Relaxed structures from a DFT study of one Li atom on free-standing monolayer 1T-HfSe2 with one Se vacancy in the upper face

They can include metastable forms and reference structures, such as a clean host or a free molecule. Learned potentials proposed many of the starting structures, and made any amorphous part.

A slab (Hf16LiSe31, net moment 1 μB), relaxed in r2SCAN+rVV10:
48
Lattice="15.019 0 0 -7.5095 13.0068 0 0 0 17" pbc="T T F"
Se 3.915 2.215 6.225
Se 11.105 2.215 6.221
Se 7.509 8.438 6.237
Se -1.927 5.397 6.309
Se 1.931 5.403 6.327
Se -0.003 2.024 6.376
Se 7.511 2.144 6.405
Se 5.671 5.373 6.387
Se 9.35 5.376 6.407
Se -3.783 8.622 6.366
Se 0.006 8.618 6.363
Se 3.775 8.622 6.364
Se -5.699 11.909 6.42
Se -1.869 11.889 6.393
Se 1.87 11.885 6.382
Se 5.695 11.909 6.424
Hf 2.168 1.189 7.659
Hf 12.844 1.182 7.655
Hf 0 4.334 7.705
Hf 7.497 10.453 7.685
Hf -1.912 7.571 7.893
Hf 1.916 7.568 7.908
Hf -3.742 10.785 7.919
Hf -0.001 10.775 7.92
Hf 3.744 10.781 7.923
Hf 5.708 1.035 7.979
Hf 9.307 1.029 7.979
Hf 7.505 4.295 8.032
Hf 3.824 4.371 7.954
Hf 11.199 4.367 7.952
Hf 5.596 7.476 7.99
Hf 9.414 7.484 7.995
Se 1.833 3.14 9.394
Se 13.175 3.14 9.382
Se 5.697 9.755 9.445
Se 9.316 9.758 9.429
Se -3.845 13.001 9.43
Se 3.835 13.003 9.432
Se 5.61 3.202 9.53
Se 9.403 3.206 9.538
Se -0.008 6.403 9.452
Se -1.898 9.704 9.498
Se 1.888 9.708 9.49
Se 3.717 6.451 9.572
Se 7.506 6.463 9.561
Se 11.284 6.45 9.568
Se -0.007 12.943 9.574
Li -0.003 4.261 10.779

A slab (Hf16LiSe31, net moment 1 μB), relaxed in r2SCAN+rVV10:
48
Lattice="15.019 0 0 -7.5095 13.0068 0 0 0 17" pbc="T T F"
Se 3.916 2.27 6.296
Se 11.098 2.263 6.272
Se 7.501 8.48 6.295
Se -1.871 5.419 6.427
Se 1.903 5.436 6.443
Se 3.752 8.636 6.448
Se -3.758 8.655 6.443
Se 0.01 8.663 6.427
Se -1.866 11.934 6.439
Se 1.881 11.92 6.426
Se -0.006 2.106 6.499
Se 7.502 2.2 6.467
Se 5.641 5.412 6.457
Se 9.353 5.407 6.46
Se -5.704 11.964 6.485
Se 5.68 11.959 6.494
Hf 2.168 1.258 7.738
Hf 12.854 1.252 7.698
Hf 7.505 10.501 7.738
Hf 5.702 1.073 8.038
Hf 9.289 1.057 7.99
Hf 0.042 4.391 7.964
Hf 11.237 4.435 7.988
Hf 9.43 7.53 8.036
Hf -1.869 7.604 7.99
Hf 1.865 7.593 8.019
Hf -3.738 10.831 7.969
Hf -0.008 10.823 7.989
Hf 3.726 10.774 7.962
Hf 3.787 4.407 8.064
Hf 7.466 4.36 8.073
Hf 5.586 7.521 8.063
Se 3.682 0.036 9.483
Se 11.343 0.012 9.491
Se 1.863 3.169 9.501
Se 13.168 3.178 9.496
Se 5.697 9.811 9.5
Se 9.319 9.803 9.485
Se 7.517 -0.001 9.631
Se 5.627 3.245 9.604
Se 9.375 3.26 9.603
Se -3.748 6.503 9.63
Se -0.012 6.487 9.568
Se 7.514 6.515 9.598
Se -1.899 9.769 9.568
Se 1.886 9.775 9.573
Se 3.735 6.518 9.661
Li 11.26 2.165 10.728

A slab (Hf16LiSe31, net moment 1 μB), relaxed in r2SCAN+rVV10:
48
Lattice="15.019 0 0 -7.5095 13.0068 0 0 0 17" pbc="T T F"
Se 3.915 2.261 6.231
Se 11.101 2.258 6.218
Se 7.506 8.487 6.223
Se 3.756 8.613 6.326
Se 1.83 11.956 6.315
Se 0.004 2.098 6.42
Se 7.488 2.199 6.402
Se -1.89 5.422 6.383
Se 1.889 5.403 6.359
Se 5.649 5.388 6.393
Se 9.365 5.407 6.398
Se -3.761 8.66 6.39
Se 0.005 8.672 6.363
Se -1.89 11.947 6.361
Se -5.693 11.964 6.419
Se 5.714 11.973 6.372
Hf 2.167 1.26 7.678
Hf 12.868 1.27 7.651
Hf 7.528 10.514 7.656
Hf 3.715 10.819 7.706
Hf 0.003 4.352 7.92
Hf 1.871 7.541 7.906
Hf -1.863 7.598 7.918
Hf -3.74 10.833 7.921
Hf -0.043 10.857 7.897
Hf 5.696 1.087 7.99
Hf 9.286 1.103 7.952
Hf 7.501 4.334 8.03
Hf 3.789 4.396 7.989
Hf 11.23 4.41 7.974
Hf 5.595 7.49 7.954
Hf 9.428 7.521 7.974
Se 3.678 0.04 9.428
Se 11.341 0.005 9.382
Se 1.871 3.17 9.437
Se 13.146 3.16 9.43
Se 5.67 9.826 9.39
Se 9.307 9.812 9.431
Se 9.397 3.239 9.532
Se 0.008 6.494 9.49
Se 7.502 6.524 9.528
Se -1.882 9.774 9.495
Se 1.922 9.787 9.455
Se 5.626 3.251 9.562
Se -3.74 6.517 9.572
Se 3.746 6.535 9.57
Se 0.018 12.993 9.567
Li 3.781 10.853 10.782

A slab (Hf16LiSe31, net moment 1 μB), relaxed in r2SCAN+rVV10:
48
Lattice="15.019 0 0 -7.5095 13.0068 0 0 0 17" pbc="T T F"
Se -0.004 2.215 6.566
Se -5.595 11.902 6.563
Se 5.589 11.904 6.566
Se 3.859 2.232 6.66
Se 11.157 2.23 6.665
Se -1.921 5.42 6.736
Se 1.914 5.421 6.735
Se 7.507 8.548 6.659
Se -3.778 8.637 6.734
Se 3.772 8.638 6.735
Se -0.003 8.673 6.713
Se -1.86 11.96 6.734
Se 1.855 11.96 6.735
Se 7.508 2.198 6.825
Se 5.654 5.407 6.823
Se 9.36 5.407 6.825
Hf 1.94 1.124 7.96
Hf 13.075 1.123 7.969
Hf 7.506 10.764 7.959
Hf -0.002 4.354 8.223
Hf -3.742 10.831 8.219
Hf 3.737 10.832 8.222
Hf 5.644 1.08 8.343
Hf 9.37 1.081 8.346
Hf 3.756 4.351 8.343
Hf 11.259 4.353 8.346
Hf -1.873 7.593 8.287
Hf 1.868 7.592 8.287
Hf 5.618 7.579 8.343
Hf 9.395 7.579 8.343
Hf -0.002 10.832 8.286
Hf 7.507 4.337 8.447
Se 3.59 0.01 9.749
Se 9.295 9.893 9.749
Se 11.422 0.01 9.753
Se 1.803 3.108 9.751
Se 13.212 3.11 9.754
Se -0.002 6.47 9.825
Se -1.912 9.775 9.823
Se 1.905 9.775 9.824
Se 5.719 9.891 9.75
Se 5.594 3.233 9.925
Se 9.419 3.233 9.927
Se -3.733 6.52 9.907
Se 3.728 6.52 9.906
Se 7.507 6.546 9.925
Se -0.004 12.979 9.907
Li -7.487 12.989 10.438

A slab (Hf16LiSe31, net moment 1 μB), relaxed in r2SCAN+rVV10:
48
Lattice="15.019 0 0 -7.5095 13.0068 0 0 0 17" pbc="T T F"
Li 7.517 10.916 6.188
Se 3.918 2.26 7.441
Se 11.098 2.261 7.436
Se 7.508 8.574 7.536
Se -0.001 2.086 7.616
Se 7.508 2.184 7.63
Se -1.895 5.43 7.56
Se 1.895 5.432 7.566
Se 5.661 5.433 7.616
Se 9.356 5.433 7.625
Se -3.779 8.669 7.624
Se 0.001 8.669 7.57
Se 3.774 8.668 7.625
Se -1.888 11.925 7.618
Se 1.887 11.921 7.611
Se 5.736 11.91 7.75
Se -5.743 11.913 7.75
Hf 2.157 1.3 8.902
Hf 12.856 1.294 8.892
Hf 0.001 4.368 9.095
Hf -1.861 7.577 9.134
Hf 1.859 7.576 9.139
Hf 0.001 10.83 9.14
Hf 5.702 1.089 9.208
Hf 9.312 1.086 9.209
Hf 7.506 4.344 9.245
Hf 3.792 4.422 9.179
Hf 11.228 4.42 9.179
Hf 5.555 7.509 9.246
Hf 9.457 7.512 9.245
Hf 7.5 10.461 9.191
Hf -3.689 10.798 9.197
Hf 3.691 10.797 9.2
Se 3.659 0.048 10.635
Se 11.354 0.051 10.634
Se 1.86 3.193 10.641
Se 13.151 3.191 10.63
Se -0.004 6.474 10.697
Se -1.862 9.745 10.746
Se 1.854 9.746 10.741
Se 5.612 3.259 10.751
Se 9.402 3.259 10.753
Se -3.716 6.505 10.811
Se 3.704 6.507 10.812
Se 7.508 6.514 10.761
Se -5.619 9.767 10.775
Se 5.612 9.768 10.789
Se -0.004 13.001 10.793

A slab (Hf16LiSe31, net moment 1 μB), relaxed in r2SCAN+rVV10:
48
Lattice="15.019 0 0 -7.5095 13.0068 0 0 0 17" pbc="T T F"
Li 5.549 9.777 6.277
Se 11.095 2.26 7.343
Se 3.92 2.268 7.366
Se 7.5 8.499 7.357
Se 7.502 2.189 7.535
Se -1.892 5.43 7.49
Se 1.888 5.431 7.5
Se 5.644 5.423 7.547
Se 9.353 5.416 7.507
Se -3.766 8.668 7.509
Se -0.001 8.67 7.494
Se 3.734 8.65 7.52
Se -1.874 11.933 7.512
Se 1.874 11.929 7.526
Se -0.001 2.081 7.552
Se 5.7 11.938 7.558
Se -5.708 11.956 7.594
Hf 2.175 1.26 8.814
Hf 12.85 1.294 8.804
Hf 7.552 10.491 8.881
Hf -0.015 4.35 9.024
Hf -1.884 7.589 9.048
Hf 5.711 1.079 9.125
Hf 9.309 1.094 9.108
Hf 3.779 4.41 9.119
Hf 11.219 4.417 9.082
Hf 9.465 7.503 9.117
Hf 1.817 7.563 9.088
Hf -3.732 10.827 9.069
Hf -0.019 10.832 9.064
Hf 3.693 10.841 9.106
Hf 7.513 4.336 9.153
Hf 5.593 7.506 9.16
Se 3.685 0.045 10.565
Se 11.359 0.05 10.554
Se 1.866 3.179 10.552
Se 13.14 3.184 10.557
Se -0.018 6.472 10.627
Se -1.885 9.757 10.634
Se 5.693 9.806 10.574
Se 9.349 9.778 10.604
Se 5.626 3.257 10.676
Se 9.405 3.255 10.658
Se -3.724 6.51 10.712
Se 3.734 6.524 10.723
Se 7.523 6.516 10.664
Se 1.886 9.751 10.653
Se 0.013 12.997 10.711

A slab (Hf16LiSe31, net moment 1 μB), relaxed in r2SCAN+rVV10:
48
Lattice="15.019 0 0 -7.5095 13.0068 0 0 0 17" pbc="T T F"
Li -7.505 13.005 6.267
Se 3.924 2.263 7.385
Se 11.093 2.266 7.376
Se 7.511 8.475 7.384
Se -1.889 5.422 7.511
Se 1.892 5.424 7.523
Se 5.657 5.404 7.547
Se -3.765 8.659 7.53
Se 0.004 8.669 7.496
Se 3.758 8.657 7.523
Se -1.872 11.938 7.53
Se 1.87 11.932 7.511
Se -0.001 2.125 7.56
Se 7.509 2.191 7.562
Se 9.366 5.408 7.562
Se -5.68 11.949 7.57
Se 5.67 11.946 7.561
Hf 12.823 1.269 8.836
Hf 2.188 1.279 8.852
Hf 7.496 10.47 8.85
Hf 5.716 1.082 9.141
Hf 9.3 1.075 9.136
Hf 0.001 4.42 9.081
Hf 3.795 4.419 9.133
Hf 11.229 4.416 9.136
Hf 5.579 7.51 9.132
Hf 9.43 7.514 9.141
Hf -1.873 7.587 9.058
Hf 1.873 7.59 9.062
Hf -3.676 10.793 9.087
Hf 0.003 10.835 9.057
Hf 3.684 10.798 9.082
Hf 7.511 4.335 9.193
Se 3.672 0.022 10.567
Se 11.34 0.026 10.565
Se 1.849 3.179 10.581
Se 13.157 3.175 10.565
Se -0.006 6.507 10.649
Se 1.872 9.759 10.649
Se 5.681 9.815 10.581
Se 9.326 9.816 10.566
Se 5.614 3.249 10.692
Se 9.398 3.246 10.699
Se -3.74 6.518 10.733
Se 3.724 6.521 10.732
Se 7.503 6.52 10.692
Se -1.881 9.757 10.663
Se -0.005 12.987 10.733
